Relaxed structures from a DFT study of interstitial Rh in Si3N4 (P63/m)

They can include metastable forms and reference structures, such as a clean host or a free molecule. Learned potentials proposed many of the starting structures, and made any amorphous part.

A periodic cell (N96RhSi72, charge +2, net moment 1 μB), relaxed in HSE06:
169
Lattice="0 -13.173 0 11.4082 -6.5865 0 -3.8027 6.5865 11.6245" pbc="T T T"
N 8.628 -15.361 0.719
Si 5.392 -14.683 0.721
Si 10.019 -14.325 0.725
N 5.186 -12.96 0.716
N 1.375 -11.178 0.75
N 8.994 -11.182 0.716
Si 7.403 -10.493 0.722
N -0.005 -8.773 0.723
N 4.836 -8.766 0.724
N 7.64 -8.776 0.698
Si 1.593 -8.109 0.733
Si 6.241 -7.74 0.727
N 1.417 -6.385 0.726
N 8.998 -6.362 0.748
N 5.167 -4.61 0.725
Si 3.583 -3.901 0.729
N 1.034 -2.225 0.747
N 3.792 -2.173 0.702
Si -0.211 -10.476 0.767
Si 9.212 -8.072 0.756
Si 2.394 -1.173 0.762
N 10.387 -17.582 2.197
Si 7.81 -15.844 2.174
N 6.226 -15.135 2.166
N 2.372 -13.373 2.184
N 9.989 -13.378 2.17
Si 5.184 -12.012 2.175
Si 9.816 -11.655 2.178
Si 2.215 -11.642 2.205
N 3.804 -10.973 2.177
N 6.591 -10.994 2.165
Si 4.019 -9.255 2.183
N 2.431 -8.558 2.179
N 10.05 -8.544 2.184
N 6.202 -6.792 2.175
Si 1.386 -5.436 2.184
Si 8.975 -5.417 2.21
Si 6.005 -5.066 2.181
N -0.001 -4.403 2.183
N 2.78 -4.403 2.178
N 7.595 -4.385 2.178
Si 0.213 -2.695 2.205
N 8.624 -15.349 3.621
Si 5.391 -14.691 3.621
Si 10.027 -14.329 3.621
N 5.21 -12.965 3.623
N 1.376 -11.199 3.649
N 8.98 -11.199 3.626
Si 7.395 -10.494 3.622
N 0.001 -8.78 3.63
N 4.826 -8.763 3.633
N 7.609 -8.779 3.621
Si 1.595 -8.107 3.635
Si 9.199 -8.104 3.643
Si 6.226 -7.739 3.632
N 1.412 -6.383 3.634
N 9.014 -6.38 3.645
N 5.173 -4.616 3.632
Si 3.589 -3.911 3.634
N 1.021 -2.181 3.645
N 3.8 -2.193 3.624
Si 2.419 -1.156 3.645
Si -0.21 -10.494 3.651
Si 5.186 -12.017 5.074
Si 2.214 -11.655 5.098
N 3.805 -10.98 5.094
N 6.585 -10.992 5.073
Si 4.017 -9.262 5.084
N 2.433 -8.557 5.087
N -1.408 -6.793 5.073
N 6.194 -6.79 5.085
Si 1.379 -5.434 5.086
Si 8.987 -5.431 5.097
Si -1.593 -5.069 5.075
Si 6.01 -5.066 5.083
N -0.003 -4.394 5.097
N 2.779 -4.41 5.086
N 7.604 -4.393 5.088
Si 0.21 -2.679 5.097
Si 7.815 -2.679 5.067
N -1.375 -1.974 5.092
N 6.23 -1.974 5.07
N 2.395 -0.208 5.095
N -1.019 2.176 5.097
N 8.627 -15.35 6.522
N 5.233 -12.973 6.534
N 8.964 -11.216 6.534
Si -0.204 -10.503 6.544
Si 7.393 -10.478 6.513
N 0.01 -8.788 6.541
N 4.825 -8.77 6.54
N 7.606 -8.77 6.535
Si 1.6 -8.107 6.537
Si 9.198 -8.105 6.541
Si -1.369 -7.757 6.508
Si 6.219 -7.737 6.534
N 1.403 -6.381 6.543
N 9.025 -6.382 6.548
N 5.175 -4.615 6.539
Si 3.586 -3.918 6.535
N 3.801 -2.2 6.542
Si 5.39 -1.531 6.513
Si 2.421 -1.161 6.543
N 1.379 -11.211 6.552
N 1.015 -2.179 6.553
Si 5.211 -12 7.956
N 3.814 -11 8.016
N 6.572 -10.948 7.971
Si 4.022 -9.272 7.99
N 2.438 -8.563 7.994
N -1.392 -6.811 7.971
N 6.188 -6.788 7.992
Si 1.365 -5.433 7.991
Si -1.607 -5.101 7.962
Si 6.012 -5.064 7.985
N -0.034 -4.397 8.02
N 2.769 -4.407 7.995
N 7.61 -4.4 7.995
Si 0.202 -2.68 7.997
Si 7.817 -2.697 7.951
N -1.389 -1.991 8.002
N 6.23 -1.995 7.969
N 2.419 -0.213 8.003
Si -2.413 1.152 7.993
Si 2.214 1.51 7.998
N -1.023 2.188 7.999
Si 7.337 -10.442 9.429
N 4.839 -8.783 9.446
Si 1.607 -8.106 9.44
Si -1.349 -7.767 9.401
Si 6.217 -7.731 9.439
N 1.381 -6.385 9.447
N 5.187 -4.586 9.445
Si 3.588 -3.913 9.438
Si 5.398 -1.556 9.406
Si -2.2 -1.506 9.449
N -2.381 0.208 9.45
N 1.372 1.96 9.448
Si -0.207 2.663 9.447
N -2.796 4.428 9.425
N 0.013 -8.786 9.457
N 7.613 -8.765 9.451
N -2.564 -4.797 9.462
N 1.018 -2.182 9.45
N 3.814 -2.185 9.456
Si 2.411 -1.156 9.45
N 5.44 0.219 9.462
Rh 7.606 -13.173 10.172
Si 5.151 -11.993 10.942
N 3.79 -10.974 10.886
N 6.598 -11.014 10.917
Si 4.01 -9.25 10.895
N 2.431 -8.547 10.895
N -1.638 -6.805 10.881
N 6.184 -6.795 10.893
Si 1.392 -5.43 10.893
Si 6.003 -5.08 10.894
Si -1.595 -5.03 10.937
N -0.012 -4.401 10.886
N 2.784 -4.404 10.893
N 7.598 -4.408 10.891
Si 0.215 -2.673 10.905
N -1.384 -2 10.898
N 6.366 -1.79 10.881
N 2.422 -0.202 10.895
Si -2.415 1.144 10.903
Si 2.196 1.52 10.903
N -1.036 2.197 10.897
Si -3.535 3.855 10.914

A periodic cell (N96RhSi72, charge -3), relaxed in HSE06:
169
Lattice="0 -13.173 0 11.4082 -6.5865 0 -3.8027 6.5865 11.6245" pbc="T T T"
N 8.623 -15.371 0.705
Si 5.41 -14.693 0.731
N 5.233 -12.965 0.733
N 1.379 -11.202 0.723
N 8.993 -11.182 0.713
Si -0.213 -10.502 0.728
Si 7.407 -10.498 0.732
N -0.01 -8.783 0.719
N 4.816 -8.765 0.728
N 7.605 -8.778 0.734
Si 1.583 -8.113 0.729
Si 9.203 -8.108 0.725
Si 6.219 -7.746 0.732
N 1.433 -6.385 0.713
N 9.009 -6.389 0.709
N 5.162 -4.619 0.717
Si 3.589 -3.891 0.724
N 1.024 -2.161 0.73
N 3.812 -2.177 0.717
Si 2.427 -1.142 0.715
Si 10.011 -14.323 0.772
N 7.57 -4.447 2.111
N 10.399 -17.629 2.159
Si 7.831 -15.916 2.159
N 6.248 -15.158 2.175
N 2.411 -13.364 2.171
N 9.968 -13.355 2.19
Si 5.19 -12.017 2.186
Si 2.202 -11.64 2.188
Si 9.841 -11.633 2.18
N 3.807 -10.981 2.184
N 6.592 -10.996 2.182
Si 3.998 -9.263 2.183
N 2.408 -8.595 2.171
N 10.046 -8.53 2.174
N 6.155 -6.805 2.182
Si 1.419 -5.431 2.173
Si 8.976 -5.443 2.171
Si 5.979 -5.079 2.18
N 0.035 -4.385 2.156
N 2.787 -4.369 2.164
Si 0.222 -2.669 2.191
N 8.742 -15.616 3.531
Si 5.409 -14.718 3.633
N 5.211 -12.977 3.631
N 1.356 -11.184 3.628
N 9.062 -11.025 3.575
Si 7.441 -10.492 3.621
Si -0.259 -10.446 3.629
N -0.052 -8.75 3.623
N 4.804 -8.765 3.637
N 7.585 -8.766 3.638
Si 1.541 -8.106 3.623
Si 9.191 -8.103 3.634
Si 6.202 -7.737 3.643
N 1.553 -6.386 3.564
N 8.982 -6.379 3.623
N 5.155 -4.616 3.632
N 3.806 -2.197 3.635
N 1.017 -2.119 3.627
Si 2.438 -1.141 3.63
Si 3.541 -3.93 3.673
Si 9.896 -14.203 3.797
Si 7.938 -15.792 5.085
Rh 8.093 -13.337 5.084
Si 5.185 -12.024 5.085
Si 2.188 -11.629 5.085
N 6.643 -11.051 5.086
N 3.804 -10.975 5.085
Si 3.974 -9.249 5.085
N 2.39 -8.574 5.086
N 6.167 -6.783 5.088
N -0.522 -6.58 5.085
Si 1.091 -5.587 5.087
Si 8.964 -5.421 5.084
Si -1.624 -5.167 5.086
Si 6.016 -5.041 5.086
N 2.703 -4.421 5.087
N 7.595 -4.384 5.084
N -0.042 -4.282 5.089
Si 0.21 -2.63 5.087
N 6.25 -1.985 5.085
N -1.366 -1.887 5.085
N 2.407 -0.185 5.085
N -1.01 2.136 5.083
Si -1.512 -7.615 6.371
N 5.21 -12.977 6.54
N 1.354 -11.183 6.542
Si -0.26 -10.445 6.538
N 4.804 -8.765 6.532
N 7.585 -8.767 6.536
N -0.052 -8.75 6.544
Si 1.541 -8.105 6.549
Si 9.191 -8.103 6.537
Si 6.203 -7.737 6.534
N 8.983 -6.38 6.544
N 5.155 -4.617 6.54
Si 3.542 -3.931 6.5
N 3.806 -2.197 6.538
N 1.017 -2.119 6.549
Si 5.409 -1.545 6.537
Si 2.438 -1.141 6.538
N 8.741 -15.615 6.637
N 9.062 -11.025 6.596
Si 7.44 -10.493 6.553
N 1.551 -6.385 6.612
Si 5.188 -12.018 7.985
N 3.805 -10.981 7.984
N 6.593 -11 7.991
Si 3.998 -9.263 7.985
N 2.407 -8.594 8.001
N -1.438 -6.766 7.977
N 6.156 -6.807 7.997
Si 1.42 -5.429 8.002
Si 5.981 -5.082 7.992
Si -1.567 -5.045 7.992
N 0.036 -4.384 8.024
N 2.787 -4.367 8.011
Si 0.22 -2.668 7.985
Si 7.833 -2.743 8.01
N 6.249 -1.984 7.995
N -1.363 -1.944 7.998
N 2.409 -0.191 7.998
Si -2.432 1.143 7.996
Si 2.2 1.535 7.982
N -1.011 2.133 8.007
N 7.57 -4.447 8.054
Si 7.407 -10.501 9.443
N -0.009 -8.779 9.445
N 4.816 -8.77 9.436
N 7.604 -8.782 9.441
Si 1.583 -8.111 9.442
Si -1.396 -7.732 9.395
Si 3.595 -3.893 9.448
Si -2.208 -1.523 9.446
Si 5.413 -1.52 9.439
Si 2.427 -1.145 9.446
N 5.224 0.206 9.438
N 1.372 1.972 9.448
Si -0.219 2.678 9.438
Si 6.217 -7.747 9.453
N 1.438 -6.381 9.466
N -2.412 -4.593 9.459
N 5.164 -4.622 9.453
N 1.022 -2.16 9.451
N 3.814 -2.178 9.458
N -2.397 0.196 9.455
N -2.784 4.393 9.463
Si 5.185 -12.02 10.89
N 3.802 -10.983 10.875
N 6.592 -11.005 10.891
Si 4.013 -9.266 10.888
N 2.426 -8.565 10.897
N -1.411 -6.792 10.881
N 6.184 -6.801 10.908
Si 1.393 -5.43 10.905
Si -1.587 -5.068 10.898
Si 6.015 -5.073 10.898
N 0.009 -4.393 10.91
N 2.785 -4.393 10.905
N 7.607 -4.395 10.908
Si 0.211 -2.677 10.897
Si 7.825 -2.678 10.908
N -1.376 -1.979 10.899
N 6.237 -1.971 10.898
N 2.391 -0.204 10.905
Si -2.419 1.153 10.898
Si 2.208 1.523 10.897
N -1.022 2.185 10.897

A periodic cell (N96RhSi72, charge -2, net moment 1 μB), relaxed in HSE06:
169
Lattice="0 -13.173 0 11.4082 -6.5865 0 -3.8027 6.5865 11.6245" pbc="T T T"
N 8.624 -15.349 0.743
Si 5.399 -14.692 0.727
Si 10.024 -14.323 0.727
N 5.211 -12.967 0.743
N 1.377 -11.197 0.73
N 8.98 -11.202 0.743
Si -0.21 -10.501 0.726
Si 7.392 -10.502 0.727
N -0.004 -8.783 0.73
N 4.826 -8.756 0.727
N 7.608 -8.783 0.731
Si 1.59 -8.11 0.722
Si 9.199 -8.103 0.726
Si 6.229 -7.739 0.722
N 1.41 -6.387 0.727
N 9.008 -6.38 0.729
N 5.17 -4.614 0.727
Si 3.588 -3.908 0.722
N 1.021 -2.18 0.73
N 3.802 -2.191 0.73
Si 2.418 -1.153 0.726
N 10.386 -17.585 2.179
Si 7.815 -15.848 2.188
N 6.231 -15.141 2.185
N 2.393 -13.375 2.179
N 9.997 -13.378 2.185
Si 5.182 -12.017 2.188
Si 9.817 -11.652 2.188
Si 2.212 -11.648 2.179
N 3.804 -10.974 2.18
N 6.587 -10.999 2.185
Si 4.015 -9.258 2.173
N 2.427 -8.56 2.175
N 10.036 -8.558 2.179
N 6.199 -6.79 2.175
Si 1.381 -5.434 2.172
Si 8.981 -5.432 2.179
Si 6.01 -5.065 2.173
N 0.001 -4.393 2.18
N 2.781 -4.408 2.175
N 7.602 -4.39 2.18
Si 0.213 -2.678 2.179
N 8.626 -15.354 3.636
Si 5.395 -14.688 3.637
Si 10.022 -14.329 3.637
N 5.205 -12.966 3.636
N 1.369 -11.2 3.625
N 8.984 -11.197 3.636
Si -0.215 -10.497 3.633
Si 7.397 -10.501 3.637
N -0.001 -8.78 3.629
N 4.822 -8.759 3.617
N 7.604 -8.783 3.629
Si 1.596 -8.108 3.632
Si 9.198 -8.11 3.633
Si 6.224 -7.736 3.633
N 1.41 -6.382 3.617
N 9.015 -6.386 3.625
N 5.175 -4.616 3.617
Si 3.587 -3.914 3.633
N 1.023 -2.171 3.625
N 3.804 -2.195 3.629
Si 2.424 -1.151 3.633
Si 5.183 -12.015 5.092
Si 2.201 -11.648 5.084
N 3.795 -10.989 5.058
N 6.609 -11.025 5.084
Si 4.024 -9.279 5.076
N 2.429 -8.577 5.078
N -1.446 -6.797 5.084
N 6.213 -6.78 5.078
Si 1.358 -5.432 5.076
Si 8.987 -5.442 5.084
Si -1.59 -5.068 5.092
Si 6.024 -5.047 5.076
N -0.007 -4.378 5.058
N 2.765 -4.402 5.078
N 7.619 -4.391 5.059
Si 0.22 -2.668 5.084
Si 7.813 -2.675 5.092
N -1.361 -1.96 5.077
N 6.243 -1.936 5.084
N 2.378 -0.198 5.077
N -1.018 2.159 5.077
N 8.607 -15.374 6.55
N 5.197 -12.94 6.55
N 1.362 -11.205 6.533
N 9.011 -11.203 6.55
Si -0.232 -10.512 6.544
Si 7.415 -10.511 6.543
N 4.919 -8.87 6.471
N -0.035 -8.801 6.514
N 7.639 -8.801 6.514
Si 1.561 -8.115 6.521
Si 9.22 -8.116 6.544
Si -1.403 -7.752 6.543
Si 6.247 -7.762 6.521
N 1.264 -6.411 6.471
N 9.022 -6.39 6.533
N 5.222 -4.477 6.471
Si 3.598 -3.88 6.521
N 1.023 -2.163 6.533
N 3.802 -2.155 6.514
Si 5.394 -1.495 6.543
Si 2.419 -1.129 6.544
Si 5.157 -11.953 7.994
N 6.619 -11.016 7.993
N 3.812 -10.875 7.992
Si 4.027 -9.034 7.992
N 2.288 -8.666 7.992
N 6.358 -6.856 7.992
N -1.443 -6.81 7.993
Rh 3.802 -6.586 7.992
Si 1.57 -5.558 7.992
Si 5.81 -5.166 7.993
Si -1.523 -5.075 7.994
N 0.084 -4.45 7.992
N 7.512 -4.433 7.992
N 2.758 -4.236 7.992
Si 0.253 -2.738 7.99
Si 7.773 -2.729 7.994
N -1.343 -1.998 7.99
N 6.23 -1.932 7.993
N 2.401 -0.163 7.99
Si -2.499 1.151 7.99
Si 2.244 1.589 7.99
N -1.06 2.163 7.99
Si 7.415 -10.511 9.443
Si -1.403 -7.752 9.444
N -2.398 -4.616 9.438
N 1.023 -2.163 9.446
Si -2.189 -1.53 9.436
Si 5.395 -1.495 9.443
Si 2.419 -1.129 9.436
N -2.386 0.196 9.446
N 5.197 0.233 9.438
N 1.362 1.969 9.446
Si -0.231 2.661 9.436
N -2.801 4.386 9.438
N 4.919 -8.87 9.514
N -0.035 -8.801 9.47
N 7.639 -8.801 9.47
Si 1.561 -8.114 9.463
Si 6.247 -7.763 9.463
N 1.264 -6.411 9.514
N 5.222 -4.477 9.514
Si 3.599 -3.881 9.463
N 3.803 -2.156 9.47
Si 5.183 -12.016 10.896
N 3.795 -10.99 10.926
N 6.608 -11.026 10.903
Si 4.024 -9.28 10.909
N 2.43 -8.576 10.906
N -1.446 -6.796 10.903
N 6.212 -6.78 10.906
Si 1.358 -5.431 10.909
Si -1.591 -5.067 10.896
Si 6.025 -5.047 10.909
N -0.008 -4.377 10.926
N 2.765 -4.403 10.906
N 7.62 -4.39 10.925
Si 0.219 -2.667 10.895
Si 7.814 -2.675 10.896
N -1.363 -1.961 10.902
N 6.244 -1.936 10.903
N 2.38 -0.198 10.902
Si -2.421 1.145 10.895
Si 2.201 1.524 10.895
N -1.018 2.161 10.902

A periodic cell (N96RhSi72, charge -1), relaxed in HSE06:
169
Lattice="0 -13.173 0 11.4082 -6.5865 0 -3.8027 6.5865 11.6245" pbc="T T T"
N 8.627 -15.347 0.72
Si 5.396 -14.692 0.721
Si 10.027 -14.318 0.717
N 5.21 -12.966 0.723
N 8.978 -11.198 0.724
Si -0.201 -10.501 0.741
Si 7.391 -10.498 0.722
N -0.006 -8.775 0.731
N 4.817 -8.771 0.725
N 7.598 -8.784 0.74
Si 1.587 -8.098 0.725
Si 9.195 -8.098 0.741
Si 6.219 -7.743 0.727
N 1.393 -6.37 0.723
N 5.186 -4.607 0.726
Si 3.59 -3.908 0.728
N 3.812 -2.192 0.737
Si 2.405 -1.167 0.75
N 1.419 -11.108 0.771
N 8.933 -6.385 0.76
N 1.113 -2.31 0.798
N 10.383 -17.586 2.188
Si 7.817 -15.842 2.172
N 6.235 -15.134 2.177
N 2.395 -13.368 2.193
N 9.987 -13.381 2.176
Si 5.187 -12.019 2.177
Si 9.808 -11.657 2.176
Si 2.224 -11.639 2.194
N 3.816 -10.973 2.198
N 6.59 -11.002 2.178
Si 4.014 -9.257 2.18
N 10.044 -8.564 2.188
N 2.434 -8.538 2.182
N 6.18 -6.79 2.183
Si 1.38 -5.437 2.18
Si 8.972 -5.427 2.191
Si 6.01 -5.063 2.179
N -0.009 -4.412 2.21
N 2.797 -4.434 2.186
N 7.599 -4.381 2.191
Si 0.22 -2.704 2.2
N 8.625 -15.347 3.625
Si 5.391 -14.695 3.627
Si 10.028 -14.329 3.626
N 5.214 -12.97 3.629
N 1.378 -11.198 3.646
N 8.974 -11.205 3.63
Si -0.211 -10.501 3.636
Si 7.393 -10.496 3.629
N 0.001 -8.784 3.632
N 4.823 -8.76 3.635
N 7.607 -8.779 3.635
Si 1.593 -8.107 3.634
Si 9.203 -8.107 3.635
Si 6.225 -7.739 3.633
N 1.407 -6.384 3.638
N 9.012 -6.382 3.642
N 5.178 -4.613 3.636
Si 3.59 -3.915 3.634
N 3.799 -2.197 3.634
Si 2.417 -1.154 3.639
N 1.02 -2.181 3.654
Si 5.184 -12.019 5.079
Si 2.212 -11.652 5.094
N 3.804 -10.978 5.086
N 6.584 -10.995 5.081
Si 4.015 -9.262 5.086
N 2.429 -8.559 5.087
N -1.409 -6.792 5.077
N 6.197 -6.791 5.087
Si 1.378 -5.433 5.087
Si 8.985 -5.433 5.091
Si -1.593 -5.067 5.078
Si 6.014 -5.065 5.086
N -0.002 -4.392 5.091
N 2.781 -4.412 5.087
N 7.605 -4.391 5.08
Si 0.211 -2.676 5.099
Si 7.816 -2.676 5.073
N -1.374 -1.971 5.091
N 6.229 -1.972 5.078
N 2.393 -0.204 5.093
N -1.018 2.172 5.089
N 8.625 -15.354 6.517
N 5.211 -12.968 6.528
N 1.377 -11.198 6.542
N 8.981 -11.2 6.525
Si -0.211 -10.502 6.542
Si 7.394 -10.5 6.534
N -0.002 -8.784 6.536
N 4.823 -8.76 6.536
N 7.605 -8.783 6.539
Si 1.59 -8.108 6.54
Si 9.197 -8.106 6.543
Si -1.384 -7.741 6.532
Si 6.225 -7.741 6.54
N 1.41 -6.384 6.537
N 9.011 -6.384 6.539
N 5.172 -4.618 6.534
Si 3.59 -3.91 6.539
N 1.02 -2.175 6.547
N 3.804 -2.194 6.538
Si 5.399 -1.522 6.535
Si 2.421 -1.153 6.545
Si 5.17 -12.014 7.979
N 3.797 -10.967 7.978
N 6.579 -10.998 7.983
Si 4.015 -9.255 7.991
N 2.433 -8.547 7.99
N -1.408 -6.782 7.977
N 6.182 -6.794 7.99
Si 1.384 -5.434 7.991
Si -1.58 -5.053 7.977
Si 6.005 -5.069 7.99
N 0.012 -4.387 7.976
N 2.788 -4.417 7.99
N 7.596 -4.412 7.962
Si 0.21 -2.671 8
Si 7.826 -2.703 7.971
N -1.37 -1.952 7.994
N 6.241 -1.977 7.983
N 2.379 -0.204 7.995
Si -2.423 1.151 7.995
Si 2.208 1.523 7.998
N -1.005 2.152 7.989
Si 7.405 -10.501 9.429
N 0.009 -8.779 9.434
N 4.824 -8.76 9.445
N 7.599 -8.775 9.441
Si 1.594 -8.105 9.446
Si -1.398 -7.753 9.421
Si 6.224 -7.731 9.449
N 1.408 -6.379 9.445
N 5.176 -4.611 9.443
N -2.384 -4.522 9.4
Si 3.588 -3.911 9.446
N 3.795 -2.198 9.432
Si 5.392 -1.512 9.429
Si 2.416 -1.157 9.449
N 5.131 0.202 9.411
N 1.383 1.979 9.449
Si -0.212 2.679 9.447
N -2.69 4.276 9.373
N 1.014 -2.184 9.454
Si -2.216 -1.511 9.45
N -2.411 0.216 9.453
Rh 7.672 -13.269 10.897
Si 5.223 -12.064 10.898
N 3.828 -10.993 10.897
N 6.604 -10.989 10.898
Si 4.02 -9.278 10.895
N 2.436 -8.56 10.896
N -1.397 -6.824 10.898
N 6.203 -6.768 10.896
Si 1.352 -5.424 10.896
Si -1.682 -5.092 10.898
Si 6.042 -5.025 10.896
N -0.042 -4.409 10.899
N 2.769 -4.408 10.896
N 7.612 -4.321 10.898
Si 0.192 -2.696 10.901
N -1.375 -1.95 10.9
N 6.176 -1.981 10.897
N 2.378 -0.208 10.901
Si -2.443 1.194 10.9
Si 2.227 1.522 10.9
N -0.999 2.16 10.899
Si -3.548 4.059 10.898

A periodic cell (N96RhSi72, charge +1, net moment 2 μB), relaxed in HSE06:
169
Lattice="0 -13.173 0 11.4082 -6.5865 0 -3.8027 6.5865 11.6245" pbc="T T T"
N 8.629 -15.359 0.722
Si 5.396 -14.69 0.725
Si 10.024 -14.329 0.725
N 5.201 -12.967 0.721
N 1.389 -11.181 0.739
N 8.987 -11.194 0.722
Si -0.204 -10.496 0.748
Si 7.397 -10.501 0.724
N -0.004 -8.785 0.72
N 4.825 -8.758 0.726
N 7.61 -8.785 0.72
Si 1.591 -8.112 0.729
Si 9.192 -8.103 0.747
Si 6.229 -7.74 0.729
N 1.411 -6.386 0.726
N 8.988 -6.381 0.739
N 5.173 -4.616 0.726
Si 3.588 -3.909 0.729
N 1.032 -2.199 0.739
N 3.803 -2.191 0.72
Si 2.421 -1.162 0.748
N 10.391 -17.592 2.185
Si 7.815 -15.848 2.177
N 6.232 -15.14 2.173
N 2.386 -13.376 2.185
N 9.996 -13.38 2.173
Si 5.185 -12.018 2.177
Si 9.817 -11.655 2.177
Si 2.218 -11.647 2.194
N 3.807 -10.975 2.18
N 6.589 -11 2.173
Si 4.016 -9.258 2.181
N 2.428 -8.559 2.179
N 10.04 -8.552 2.185
N 6.198 -6.791 2.179
Si 1.383 -5.436 2.181
Si 8.978 -5.429 2.194
Si 6.01 -5.067 2.181
N 0 -4.396 2.18
N 2.782 -4.41 2.179
N 7.601 -4.389 2.18
Si 0.213 -2.684 2.194
N 8.626 -15.35 3.627
Si 5.393 -14.694 3.626
Si 10.028 -14.329 3.626
N 5.211 -12.969 3.627
N 1.376 -11.201 3.64
N 8.98 -11.202 3.627
Si -0.21 -10.499 3.64
Si 7.395 -10.497 3.626
N 0 -8.784 3.629
N 4.824 -8.762 3.633
N 7.607 -8.782 3.629
Si 1.593 -8.108 3.633
Si 9.198 -8.106 3.64
Si 6.226 -7.74 3.633
N 1.409 -6.384 3.633
N 9.013 -6.382 3.64
N 5.176 -4.615 3.633
Si 3.59 -3.912 3.633
N 1.02 -2.177 3.641
N 3.802 -2.195 3.629
Si 2.422 -1.155 3.64
Si 5.184 -12.019 5.077
Si 2.212 -11.653 5.092
N 3.804 -10.979 5.089
N 6.586 -10.996 5.077
Si 4.016 -9.262 5.084
N 2.43 -8.558 5.085
N -1.407 -6.792 5.077
N 6.197 -6.79 5.085
Si 1.38 -5.434 5.084
Si 8.986 -5.431 5.092
Si -1.592 -5.067 5.077
Si 6.013 -5.065 5.084
N -0.001 -4.392 5.089
N 2.782 -4.412 5.085
N 7.606 -4.39 5.089
Si 0.211 -2.676 5.092
Si 7.816 -2.675 5.077
N -1.375 -1.972 5.091
N 6.23 -1.972 5.077
N 2.395 -0.205 5.091
N -1.02 2.176 5.091
N 8.623 -15.341 6.533
N 5.219 -12.971 6.533
N 1.374 -11.207 6.545
N 8.974 -11.208 6.533
Si -0.209 -10.499 6.54
Si 7.393 -10.49 6.523
N 0.005 -8.785 6.538
N 4.823 -8.763 6.538
N 7.605 -8.777 6.538
Si 1.596 -8.107 6.536
Si 9.197 -8.105 6.54
Si -1.372 -7.744 6.523
Si 6.223 -7.738 6.536
N 1.408 -6.382 6.538
N 9.018 -6.381 6.545
N 5.178 -4.615 6.538
Si 3.59 -3.916 6.536
N 1.016 -2.173 6.545
N 3.799 -2.199 6.538
Si 5.388 -1.526 6.523
Si 2.421 -1.156 6.54
Si 5.185 -12.012 7.97
N 3.803 -10.983 7.998
N 6.574 -10.975 7.978
Si 4.018 -9.264 7.989
N 2.433 -8.557 7.991
N -1.383 -6.793 7.978
N 6.194 -6.788 7.992
Si 1.377 -5.434 7.989
Si -1.586 -5.071 7.97
Si 6.014 -5.062 7.989
N -0.004 -4.389 7.998
N 2.781 -4.416 7.991
N 7.61 -4.389 7.998
Si 0.209 -2.672 7.993
Si 7.81 -2.678 7.97
N -1.381 -1.98 7.996
N 6.217 -1.993 7.978
N 2.405 -0.207 7.996
Si -2.418 1.155 7.993
Si 2.21 1.516 7.993
N -1.023 2.186 7.996
Si 7.376 -10.469 9.425
N 0.008 -8.787 9.448
N 4.83 -8.773 9.445
N 7.606 -8.773 9.448
Si 1.601 -8.106 9.441
Si -1.346 -7.74 9.425
Si 6.22 -7.734 9.441
N 1.396 -6.383 9.445
N -2.457 -4.662 9.442
N 5.183 -4.604 9.445
Si 3.588 -3.92 9.441
N 1.015 -2.171 9.446
N 3.795 -2.2 9.449
Si 5.378 -1.551 9.425
Si -2.206 -1.514 9.446
Si 2.414 -1.154 9.446
N -2.387 0.206 9.446
N 5.266 0.202 9.442
N 1.373 1.964 9.446
Si -0.207 2.667 9.446
N -2.808 4.459 9.442
Rh 7.606 -13.173 10.171
Si 5.149 -12.02 10.917
N 3.795 -10.973 10.894
N 6.611 -11.046 10.901
Si 4.011 -9.254 10.896
N 2.43 -8.551 10.896
N -1.463 -6.789 10.901
N 6.19 -6.794 10.896
Si 1.389 -5.433 10.896
Si 6.009 -5.073 10.896
Si -1.575 -5.036 10.917
N 0.009 -4.387 10.894
N 2.788 -4.416 10.896
N 7.605 -4.401 10.894
Si 0.215 -2.667 10.901
Si 7.835 -2.704 10.917
N -1.38 -1.983 10.897
N 6.26 -1.926 10.9
N 2.407 -0.204 10.897
Si -2.417 1.147 10.901
Si 2.202 1.519 10.901
N -1.027 2.186 10.897
